Relaxed surfaces of Ti5NbC6 (C2/m)

Miller indices refer to the conventional cell with roughly a = 5.4 Å, b = 9.3 Å, c = 5.3 Å, beta = 109.5°. A slab's termination, or an adsorbate's site, needn't be the most stable one. Unless it was free, the lattice is the bulk crystal's, which may come from another functional.

A (10-1) slab (30 C, 5 Nb and 25 Ti atoms), relaxed in r2SCAN:
60
Lattice="6.1596 0 0 0 9.239 0 0 0 23.5209" pbc="T T F"
C 3.082 0 7.382
C 6.159 0 7.389
C 0.011 3.068 7.381
C 3.07 3.068 7.381
C 0.011 6.171 7.381
C 3.07 6.171 7.381
Ti 1.534 1.537 7.499
Ti 4.627 1.534 7.5
Ti 1.54 4.619 7.505
Nb 4.619 4.619 7.506
Ti 1.534 7.702 7.499
Ti 4.627 7.705 7.5
Nb 3.081 0 9.612
Ti 6.159 0 9.61
C 1.528 1.554 9.571
C 4.632 1.551 9.572
Ti 0.004 3.067 9.616
Ti 3.076 3.074 9.616
C 1.542 4.619 9.556
C 4.618 4.619 9.565
Ti 0.004 6.172 9.616
Ti 3.076 6.165 9.616
C 1.528 7.685 9.571
C 4.632 7.688 9.572
C 0.002 0 11.741
C 3.077 0 11.78
Ti 1.54 1.535 11.76
Ti 4.62 1.545 11.76
C 3.094 3.068 11.76
C 6.145 3.068 11.761
Nb 1.54 4.619 11.76
Ti 4.62 4.619 11.76
C 3.094 6.171 11.76
C 6.145 6.171 11.761
Ti 1.54 7.704 11.76
Ti 4.62 7.694 11.76
Ti 3.08 0 13.911
Nb 6.158 0 13.909
C 1.551 1.554 13.95
C 4.607 1.551 13.949
Ti 0.004 3.074 13.905
Ti 3.075 3.067 13.905
Ti 0.004 6.165 13.905
Ti 3.075 6.172 13.905
C 1.551 7.685 13.95
C 4.607 7.688 13.949
C 1.538 4.619 13.965
C 4.621 4.619 13.956
Ti 1.546 1.537 16.022
Ti 4.612 1.534 16.02
Ti 1.539 4.619 16.016
Nb 4.62 4.619 16.014
Ti 1.546 7.702 16.022
Ti 4.612 7.705 16.02
C 3.081 0 16.132
C 6.157 0 16.139
C 0.01 3.068 16.14
C 3.068 3.068 16.14
C 0.01 6.171 16.14
C 3.068 6.171 16.14

A (131) slab (30 C, 5 Nb and 25 Ti atoms), relaxed in r2SCAN:
60
Lattice="6.8864 0 0 2.7545 8.2642 0 0 0 23.5239" pbc="T T F"
C 4.824 0.69 7.386
C 0.688 2.066 7.397
C 3.439 3.428 7.384
C 6.213 4.814 7.384
C 8.938 6.204 7.385
C 4.824 7.592 7.38
Ti 0.006 0.009 7.503
Ti 2.746 1.382 7.502
Ti 5.518 2.753 7.507
Ti 8.258 4.124 7.504
Nb 4.13 5.509 7.506
Ti 6.889 6.885 7.504
Nb 4.824 0.691 9.616
C 2.738 1.385 9.575
Ti 0.693 2.065 9.609
C 5.515 2.77 9.577
Ti 3.441 3.436 9.617
C 8.261 4.131 9.558
Ti 6.205 4.816 9.617
C 4.129 5.509 9.564
Ti 8.945 6.201 9.616
C 6.886 6.871 9.572
Ti 4.816 7.585 9.619
C 2.771 8.26 9.574
C 4.821 7.575 11.74
Ti 0 0 11.762
C 4.82 0.69 11.784
Ti 2.756 1.377 11.765
C 0.684 2.05 11.765
Ti 5.505 2.756 11.77
C 3.462 3.438 11.761
Nb 1.377 4.132 11.762
C 6.179 4.826 11.763
Ti 4.136 5.508 11.754
C 2.071 6.214 11.759
Ti 6.885 6.887 11.759
C 6.87 0.004 13.95
Ti 4.825 0.679 13.905
Ti 0.696 2.063 13.908
Ti 3.436 3.448 13.907
Ti 6.2 4.828 13.907
C 4.126 5.494 13.947
Ti 8.948 6.199 13.914
C 6.903 6.879 13.949
Nb 4.817 7.574 13.908
C 2.755 1.394 13.952
C 5.511 2.755 13.96
C 1.38 4.133 13.966
Ti 2.752 1.379 16.02
Nb 5.511 2.755 16.018
Ti 1.382 4.141 16.02
Ti 4.123 5.511 16.017
Ti 6.895 6.882 16.022
Ti 9.635 8.255 16.021
C 4.817 0.672 16.144
C 0.703 2.061 16.139
C 3.428 3.451 16.14
C 6.202 4.836 16.14
C 2.066 6.198 16.127
C 4.817 7.574 16.138
